Relaxed surfaces of LaCu (Pnma)

Miller indices refer to the conventional cell with roughly a = 7.5 Å, b = 4.6 Å, c = 5.7 Å. A slab's termination, or an adsorbate's site, needn't be the most stable one. Unless it was free, the lattice is the bulk crystal's, which may come from another functional.

A (210) slab (16 Cu and 16 La atoms), relaxed in r2SCAN:
32
Lattice="5.5546 0 0 0 12.0025 0 0 0 25.5869" pbc="T T F"
Cu 4.913 1.585 8.07
La 4.827 4.882 8.064
Cu 3.419 7.586 8.07
La 3.505 10.883 8.064
La 2.147 2.357 8.706
La 0.63 8.359 8.706
Cu 2.094 5.554 8.949
Cu 0.683 11.555 8.949
Cu 3.328 4.135 10.724
Cu 5.004 10.136 10.724
La 4.98 1.391 11.003
La 3.352 7.392 11.003
La 0.531 4.907 11.602
La 2.247 10.908 11.602
Cu 2.211 2.088 11.861
Cu 0.566 8.089 11.861
Cu 3.343 0.608 13.726
Cu 4.989 6.609 13.726
La 3.308 3.79 13.985
La 5.024 9.791 13.985
La 0.574 1.305 14.584
La 2.203 7.306 14.584
Cu 0.551 4.562 14.863
Cu 2.226 10.563 14.863
Cu 4.871 3.143 16.638
Cu 3.461 9.144 16.638
La 3.408 0.338 16.881
La 4.924 6.339 16.881
Cu 0.641 1.111 17.517
La 2.049 3.815 17.523
Cu 2.136 7.112 17.517
La 0.728 9.816 17.523

A (211) slab (20 Cu and 20 La atoms), relaxed in r2SCAN:
40
Lattice="7.2228 0 0 -1.3208 10.4512 0 0 0 27.6608" pbc="T T F"
La 6.747 0.225 7.959
Cu 0.998 2.902 8.354
La 3.771 4.697 8.597
Cu 0.279 8.697 8.622
La 3.142 1.009 8.741
Cu 5.27 7.581 8.918
Cu 5.871 2.714 9.211
La 0.115 5.573 9.224
La 2.68 8.206 10.394
Cu 5.392 0.555 10.616
Cu 4.769 6.081 10.927
La 0.938 2.304 11.274
Cu 2.356 5.12 11.304
La -0.951 9.061 11.251
Cu 3.11 0.228 11.812
La 4.537 3.072 11.965
La -0.304 5.792 13.039
Cu 1.196 8.62 13.265
Cu 1.844 3.776 13.606
La 3.31 6.559 13.74
La 3.913 10.32 13.921
Cu 6.699 2.652 14.055
Cu 6.027 8.26 14.396
La 1.625 0.636 14.621
La 4.006 3.356 15.696
Cu 5.434 6.2 15.849
Cu 6.187 1.309 16.357
La 0.383 4.124 16.387
La 0.951 7.818 16.41
Cu 3.774 0.348 16.734
Cu 3.152 5.873 17.045
La 4.542 8.673 17.267
La 1.206 0.855 18.437
Cu 2.673 3.714 18.45
Cu 1.953 9.299 18.743
La 5.402 5.42 18.92
Cu -0.279 8.183 19.039
La 4.773 1.731 19.064
Cu 0.323 3.526 19.307
La 1.796 6.203 19.702

A (102) slab (16 Cu and 16 La atoms), relaxed in r2SCAN:
32
Lattice="4.6167 0 0 0 16.3117 0 0 0 24.9161" pbc="T T F"
Cu 1.154 0.795 8.093
Cu 1.154 4.964 8.192
La 1.154 7.848 8.327
La 3.463 2.904 8.411
La 1.154 11.718 8.544
La 3.463 15.029 8.715
Cu 3.463 5.831 8.937
Cu 3.463 9.874 9.255
Cu 1.154 14.151 10.544
Cu 1.154 9.783 10.556
La 1.154 0.926 10.872
La 1.154 4.735 10.951
La 3.463 7.819 11.356
La 3.463 12.076 11.389
Cu 3.463 2.866 11.594
Cu 3.463 15.104 11.596
Cu 1.154 2.808 13.322
Cu 1.154 6.882 13.32
La 1.154 9.91 13.527
La 1.154 14.167 13.56
La 3.463 0.94 13.965
La 3.463 4.748 14.044
Cu 3.463 7.836 14.372
Cu 3.463 12.204 14.36
Cu 1.154 12.112 15.661
Cu 1.154 16.156 15.979
La 1.154 6.957 16.201
La 3.463 10.268 16.372
La 1.154 2.77 16.505
La 3.463 14.138 16.589
Cu 3.463 0.711 16.724
Cu 3.463 4.88 16.823

A (102) slab (24 Cu and 24 La atoms), relaxed in r2SCAN:
48
Lattice="4.6167 0 0 0 16.3117 0 0 0 30.1387" pbc="T T F"
Cu 1.154 0.895 8.095
La 1.154 7.971 8.218
Cu 1.154 5.085 8.328
La 1.154 11.901 8.573
La 3.463 3.038 8.681
La 3.463 15.11 8.67
Cu 3.463 5.965 8.932
Cu 3.463 9.979 9.162
Cu 1.154 9.863 10.467
Cu 1.154 14.164 10.6
La 1.154 0.853 10.843
La 1.154 5.009 11.118
La 3.463 7.92 11.237
La 3.463 12.031 11.465
Cu 3.463 14.995 11.565
Cu 3.463 2.934 11.767
Cu 1.154 2.835 13.077
Cu 1.154 6.966 13.407
La 1.154 9.896 13.492
La 1.154 14.068 13.654
La 3.463 0.706 13.766
La 3.463 4.867 14.113
Cu 3.463 7.812 14.26
Cu 3.463 11.975 14.458
Cu 1.154 11.903 15.681
Cu 1.154 16.065 15.879
La 1.154 2.699 16.026
La 1.154 6.86 16.373
La 3.463 9.81 16.484
La 3.463 13.982 16.647
Cu 3.463 0.601 16.731
Cu 3.463 4.731 17.061
Cu 1.154 4.632 18.371
Cu 1.154 8.882 18.573
La 1.154 11.847 18.673
La 1.154 15.958 18.901
La 3.463 2.557 19.02
La 3.463 6.713 19.296
Cu 3.463 9.714 19.539
Cu 3.463 14.015 19.671
Cu 1.154 13.899 20.977
Cu 1.154 1.601 21.207
La 1.154 4.529 21.458
La 1.154 8.767 21.469
La 3.463 11.976 21.566
Cu 3.463 2.481 21.811
La 3.463 15.907 21.921
Cu 3.463 6.671 22.044

A (101) slab (12 Cu and 12 La atoms), relaxed in r2SCAN:
24
Lattice="4.6167 0 0 0 9.4688 0 0 0 28.4015" pbc="T T F"
La 1.154 6.319 8.091
La 1.154 2.31 8.646
Cu 3.463 4.647 9.057
Cu 1.154 8.976 9.545
Cu 3.463 0.615 9.828
Cu 1.154 4.759 10.345
La 3.463 7.285 10.749
La 3.463 3.113 11.526
La 1.154 0.409 12.341
La 1.154 5.718 13.165
Cu 3.463 8.065 13.612
Cu 1.154 2.894 13.962
Cu 3.463 3.929 14.439
Cu 1.154 8.228 14.789
La 3.463 1.105 15.237
La 3.463 6.415 16.06
La 1.154 3.711 16.875
La 1.154 9.008 17.653
Cu 3.463 2.065 18.057
Cu 1.154 6.209 18.574
Cu 3.463 7.316 18.856
Cu 1.154 2.177 19.345
La 3.463 4.513 19.755
La 3.463 0.505 20.31

A (111) slab (16 Cu and 16 La atoms), relaxed in r2SCAN with the first 13 atoms held:
32
Lattice="7.2228 0 0 2.951 8.4504 0 0 0 27.9091" pbc="T T F"
La 1.66 3.271 11.583
La 3.932 6.171 11.699
Cu 0.173 0.488 12.24
La 7.544 7.218 12.184
Cu 6.08 4.427 12.859
Cu 3.784 3.523 13.645
La 2.321 0.733 14.32
Cu 9.691 7.462 14.264
La 5.932 1.779 14.805
La 8.204 4.68 14.921
La 4.593 5.726 15.406
Cu 7.396 7.447 15.462
Cu 3.129 2.935 16.08
La 8.055 3.739 7.974
Cu 5.378 2.057 8.178
La 4.47 4.843 8.439
La 6.896 7.752 8.507
La 0.323 0.184 9.035
Cu 3.001 2.07 9.075
Cu 8.992 5.917 9.623
Cu 6.688 5.029 10.378
Cu 2.474 0.483 11.032
La 5.286 2.235 11.123
Cu 0.898 2.042 16.8
Cu 6.83 5.863 17.432
La 9.529 7.667 17.504
La 2.993 0.161 18.114
La 5.344 3.105 18.105
Cu 4.471 5.873 18.358
La 1.727 4.175 18.635
Cu 7.623 1.501 19.146
Cu 5.482 0.668 19.816

A (103) slab (24 Cu and 24 La atoms), relaxed in r2SCAN:
48
Lattice="4.6167 0 0 0 23.6663 0 0 0 26.6028" pbc="T T F"
La 1.154 22.599 8.159
Cu 3.463 20.565 8.633
Cu 1.154 7.867 8.779
La 1.154 2.718 8.923
La 3.463 5.789 9.231
Cu 3.463 0.714 9.291
La 3.463 9.974 9.34
Cu 1.154 12.015 9.302
La 1.154 14.883 9.469
Cu 3.463 12.859 10.001
La 1.154 18.918 9.976
Cu 1.154 0.49 10.613
Cu 3.463 16.799 10.575
Cu 1.154 4.743 11.136
La 3.463 21.987 11.052
La 1.154 7.728 11.558
La 3.463 2.473 11.787
Cu 1.154 16.635 11.805
La 1.154 11.581 12.035
Cu 3.463 5.452 12.12
Cu 3.463 9.548 12.461
La 3.463 14.582 12.488
Cu 1.154 20.789 12.644
La 3.463 18.688 12.998
La 1.154 0.132 13.605
Cu 3.463 21.696 13.959
La 1.154 4.237 14.114
Cu 1.154 9.272 14.142
Cu 1.154 13.367 14.483
La 3.463 7.239 14.568
Cu 3.463 2.184 14.798
La 1.154 16.347 14.815
La 3.463 11.091 15.044
Cu 3.463 14.077 15.467
La 1.154 20.499 15.551
Cu 1.154 2.02 16.027
Cu 3.463 18.329 15.99
Cu 1.154 5.96 16.601
La 3.463 23.567 16.627
La 3.463 3.936 17.134
Cu 3.463 6.804 17.301
La 1.154 8.845 17.262
Cu 1.154 18.105 17.312
La 1.154 13.03 17.372
La 3.463 16.101 17.68
Cu 3.463 10.952 17.824
Cu 1.154 21.921 17.97
La 3.463 19.887 18.443

A (103) slab (36 Cu and 36 La atoms), relaxed in r2SCAN:
72
Lattice="4.6167 0 0 0 23.6663 0 0 0 32.0023" pbc="T T F"
La 1.154 22.527 8.107
Cu 3.463 20.49 8.62
La 1.154 2.698 8.791
Cu 1.154 7.913 8.786
Cu 3.463 0.68 9.214
La 3.463 5.799 9.161
Cu 1.154 12.041 9.383
La 3.463 9.988 9.534
La 1.154 14.917 9.464
Cu 3.463 12.883 10.028
La 1.154 18.911 10.07
Cu 1.154 0.486 10.498
Cu 3.463 16.822 10.604
Cu 1.154 4.681 11.049
La 3.463 21.97 10.992
La 1.154 7.616 11.535
La 3.463 2.475 11.682
Cu 1.154 16.631 11.856
Cu 3.463 5.401 12.062
La 1.154 11.699 12.145
La 3.463 14.619 12.476
Cu 3.463 9.562 12.617
Cu 1.154 20.731 12.714
La 3.463 18.623 13.134
La 1.154 0.07 13.445
Cu 1.154 9.344 13.947
Cu 3.463 21.555 13.883
La 1.154 4.26 14.08
La 3.463 7.155 14.463
Cu 3.463 2.092 14.623
Cu 1.154 13.419 14.582
La 1.154 16.309 14.941
La 3.463 11.246 15.102
Cu 3.463 14.158 15.481
La 1.154 20.398 15.637
Cu 1.154 1.893 15.847
Cu 3.463 18.23 16.155
La 3.463 23.392 16.365
Cu 1.154 5.965 16.521
La 1.154 8.877 16.9
La 3.463 3.814 17.061
Cu 3.463 6.704 17.42
Cu 1.154 18.032 17.379
La 1.154 12.968 17.539
La 3.463 15.863 17.923
Cu 3.463 10.78 18.055
Cu 1.154 22.235 18.119
La 3.463 20.053 18.557
La 1.154 1.5 18.869
Cu 3.463 23.058 19.288
Cu 1.154 10.561 19.386
La 1.154 5.504 19.526
La 3.463 8.424 19.857
Cu 1.154 14.722 19.941
Cu 3.463 3.492 20.146
La 1.154 17.648 20.32
La 3.463 12.507 20.467
Cu 3.463 15.442 20.954
La 1.154 21.82 21.011
Cu 1.154 3.301 21.398
Cu 3.463 19.637 21.505
La 3.463 1.212 21.932
Cu 1.154 7.24 21.975
La 3.463 5.206 22.539
La 1.154 10.136 22.469
Cu 3.463 8.082 22.62
La 1.154 14.325 22.841
Cu 1.154 19.443 22.788
Cu 3.463 12.21 23.216
La 3.463 17.425 23.211
Cu 1.154 23.299 23.382
La 3.463 21.263 23.895

A (203) slab (28 Cu and 28 La atoms), relaxed in r2SCAN with the first 20 atoms held:
56
Lattice="4.6167 0 0 0 25.5471 0 0 0 27.2123" pbc="T T F"
La 1.154 10.754 11.487
Cu 1.154 7.831 11.731
Cu 1.154 3.635 11.858
Cu 3.463 12.933 12.352
Cu 3.463 8.736 12.479
La 3.463 5.813 12.723
La 3.463 1.603 12.822
La 1.154 24.285 13.055
La 1.154 20.075 13.154
Cu 1.154 17.152 13.399
Cu 1.154 12.955 13.525
Cu 3.463 22.254 14.019
Cu 3.463 18.057 14.146
La 3.463 15.134 14.39
La 3.463 10.924 14.489
La 1.154 8.059 14.722
La 1.154 3.849 14.821
Cu 1.154 0.926 15.066
Cu 1.154 22.276 15.192
Cu 3.463 6.027 15.687
La 1.154 17.544 8.17
La 1.154 21.49 8.166
La 3.463 24.568 8.201
Cu 1.154 14.697 8.617
Cu 1.154 10.577 8.743
Cu 3.463 19.642 8.929
Cu 3.463 15.629 9.083
La 3.463 12.718 9.213
La 3.463 8.579 9.552
La 1.154 5.556 9.805
La 1.154 1.571 9.87
Cu 1.154 24.061 10.049
Cu 1.154 19.645 10.222
Cu 3.463 3.677 10.64
Cu 3.463 24.969 10.939
La 3.463 21.941 11.056
La 3.463 17.784 11.156
La 1.154 14.921 11.404
Cu 3.463 1.827 15.897
La 3.463 24.413 16.002
La 3.463 20.294 16.143
La 1.154 17.401 16.312
Cu 1.154 10.184 16.779
La 1.154 13.161 16.839
Cu 1.154 6.094 16.921
Cu 3.463 11.1 17.278
Cu 3.463 15.275 17.434
La 3.463 4.183 17.728
La 3.463 8.209 17.653
La 1.154 1.062 17.996
La 1.154 22.402 18.376
Cu 1.154 15.638 18.452
Cu 1.154 19.45 18.46
Cu 3.463 24.565 18.756
Cu 3.463 20.374 18.923
La 3.463 17.487 19.295

A (112) slab (20 Cu and 20 La atoms), relaxed in r2SCAN:
40
Lattice="8.9509 0 0 4.1884 9.6659 0 0 0 25.8153" pbc="T T F"
La 3.531 2.624 8.037
La 6.851 4.848 8.071
Cu 1.422 0.68 8.426
Cu 3.777 5.63 8.518
Cu 11.204 7.599 8.494
La 7.184 1.179 8.604
Cu 9.425 2.99 8.679
La 8.231 8.507 8.775
La 4.653 8.078 10.07
La 10.142 5.5 10.204
Cu 4.596 1.206 10.549
Cu 7.804 3.658 10.5
Cu 10.478 8.818 10.591
Cu 7.167 6.284 10.674
La 4.8 4.362 10.998
La 1.527 1.788 11.178
La 6.891 1.529 12.479
La 7.853 8.728 12.57
Cu 5.506 6.938 12.722
Cu 3.834 2.256 12.92
Cu 2.161 4.353 12.896
Cu 4.678 9.336 13.094
La 11.282 7.546 13.246
La 8.055 5.08 13.336
La 4.469 4.82 14.637
La 1.196 2.246 14.817
Cu 7.779 0.324 15.141
Cu 8.657 7.457 15.224
Cu 7.143 2.95 15.315
Cu 10.351 5.402 15.266
La 4.804 1.108 15.612
La 5.531 8.196 15.746
La 10.904 7.767 17.04
Cu 5.521 3.619 17.136
La 7.762 5.429 17.211
Cu 2.218 0.978 17.297
Cu 7.931 8.676 17.321
Cu 4.574 5.928 17.389
La 8.096 1.76 17.745
La 2.464 3.984 17.778

A (301) slab (20 Cu and 20 La atoms), relaxed in r2SCAN:
40
Lattice="4.6167 0 0 0 18.3437 0 0 0 25.8188" pbc="T T F"
La 3.463 1.648 7.979
Cu 3.463 17.148 7.979
La 1.154 15.174 8.316
La 1.154 4.874 8.419
Cu 3.463 8.875 8.445
La 3.463 11.898 8.4
Cu 1.154 7.909 8.457
Cu 1.154 18.088 8.616
Cu 3.463 3.915 10.134
Cu 1.154 12.96 10.205
Cu 3.463 14.196 10.26
La 1.154 9.938 10.392
La 3.463 6.908 10.499
La 3.463 17.129 10.757
La 1.154 1.784 10.913
Cu 1.154 4.787 11.254
La 3.463 11.993 12.328
Cu 3.463 9.007 12.534
La 1.154 14.942 12.634
Cu 3.463 0.871 12.93
Cu 1.154 17.948 12.889
La 3.463 3.876 13.185
Cu 1.154 9.811 13.284
La 1.154 6.826 13.491
Cu 3.463 14.032 14.565
La 3.463 17.035 14.906
La 1.154 1.689 15.062
La 1.154 11.911 15.32
La 3.463 8.881 15.427
Cu 1.154 4.623 15.559
Cu 3.463 5.859 15.614
Cu 1.154 14.904 15.685
Cu 3.463 0.731 17.203
La 1.154 6.921 17.419
Cu 1.154 9.943 17.374
Cu 3.463 10.91 17.362
La 3.463 13.945 17.399
La 3.463 3.645 17.503
Cu 1.154 1.671 17.84
La 1.154 17.171 17.84

A (101) slab (12 Cu and 12 La atoms), relaxed in r2SCAN with the first 8 atoms held:
24
Lattice="4.6167 0 0 0 9.4688 0 0 0 28.2967" pbc="T T F"
La 3.463 3.172 12.318
La 1.154 0.393 13.052
La 1.154 5.735 13.891
Cu 3.463 8.032 14.359
Cu 1.154 2.901 14.647
Cu 3.463 3.923 15.223
Cu 1.154 8.261 15.51
La 3.463 1.089 15.978
La 3.463 9.318 8.158
La 1.154 6.328 8.572
La 1.154 2.567 9.425
Cu 3.463 4.736 9.766
Cu 1.154 9.088 10.099
Cu 3.463 0.704 10.812
Cu 1.154 4.958 11.025
La 3.463 7.239 11.425
La 3.463 6.592 16.841
La 1.154 3.668 17.456
La 1.154 9.067 18.912
Cu 3.463 1.775 18.967
Cu 1.154 6.077 19.218
Cu 3.463 7.075 19.592
Cu 1.154 2.349 19.895
La 3.463 4.292 20.396

A (111) slab (16 Cu and 16 La atoms), relaxed in r2SCAN:
32
Lattice="7.2228 0 0 2.951 8.4504 0 0 0 27.7408" pbc="T T F"
Cu 6.5 4.965 7.956
La 5.167 2.318 8.479
Cu 2.443 0.568 8.772
La 1.517 3.32 8.979
La 3.915 6.285 9.028
La 7.527 7.198 9.625
Cu 7.278 0.59 9.669
Cu 6.011 4.428 10.319
Cu 3.717 3.515 10.969
Cu 9.708 7.417 11.642
La 2.301 0.759 11.715
La 5.904 1.74 12.169
La 8.233 4.683 12.33
La 4.611 5.682 12.789
Cu 7.385 7.435 12.845
Cu 3.15 2.939 13.475
Cu 0.812 2.028 14.266
Cu 6.752 5.983 14.896
La 9.525 7.735 14.952
La 2.952 0.284 15.411
La 5.281 3.227 15.572
La 1.662 4.208 16.026
Cu 4.428 6 16.099
Cu 7.468 1.452 16.772
Cu 5.175 0.539 17.422
Cu 3.908 4.377 18.072
La 6.609 6.219 18.116
La 2.998 7.132 18.712
La 2.446 1.647 18.762
Cu 8.742 4.399 18.969
La 6.018 2.649 19.261
Cu 4.685 0.002 19.785
